Relaxed crystal structures

HoAu (Cmcm), relaxed in r2SCAN:
{"group": "Cmcm", "cell": {"a": 3.697, "b": 10.863, "c": 4.606}, "sites": [["Ho", "4c", 0, 0.1384, 0.25], ["Au", "4c", 0, 0.4113, 0.25]]}

BaAu (Cmcm), relaxed in r2SCAN:
{"group": "Cmcm", "cell": {"a": 4.467, "b": 12.116, "c": 4.983}, "sites": [["Ba", "4c", 0, 0.1348, 0.25], ["Au", "4c", 0, 0.4203, 0.25]]}

RaPb (Cmcm), relaxed in r2SCAN:
{"group": "Cmcm", "cell": {"a": 5.524, "b": 13.139, "c": 4.975}, "sites": [["Ra", "4c", 0, 0.1338, 0.25], ["Pb", "4c", 0, 0.4248, 0.25]]}

RaHg (Cmcm), relaxed in r2SCAN:
{"group": "Cmcm", "cell": {"a": 4.605, "b": 12.893, "c": 5.57}, "sites": [["Ra", "4c", 0, 0.1356, 0.25], ["Hg", "4c", 0, 0.4203, 0.25]]}

RaSn (Cmcm), relaxed in r2SCAN:
{"group": "Cmcm", "cell": {"a": 5.516, "b": 12.991, "c": 4.806}, "sites": [["Ra", "4c", 0, 0.1362, 0.25], ["Sn", "4c", 0, 0.4299, 0.25]]}

RaAg (Cmcm), relaxed in r2SCAN:
{"group": "Cmcm", "cell": {"a": 4.839, "b": 13.006, "c": 4.999}, "sites": [["Ra", "4c", 0, 0.1378, 0.25], ["Ag", "4c", 0, 0.4378, 0.25]]}

RaBa (Cmcm), relaxed in r2SCAN:
{"group": "Cmcm", "cell": {"a": 4.44, "b": 17.292, "c": 7.329}, "sites": [["Ra", "4c", 0, 0.1784, 0.25], ["Ba", "4c", 0, 0.4362, 0.25]]}

RaTl (Cmcm), relaxed in r2SCAN:
{"group": "Cmcm", "cell": {"a": 4.907, "b": 13.806, "c": 5.322}, "sites": [["Ra", "4c", 0, 0.1385, 0.25], ["Tl", "4c", 0, 0.4272, 0.25]]}

RaAu (Pnma), relaxed in r2SCAN:
{"group": "Pnma", "cell": {"a": 8.661, "b": 5.028, "c": 6.643}, "sites": [["Ra", "4c", 0.1834, 0.25, 0.1389], ["Au", "4c", 0.0393, 0.25, 0.6349]]}
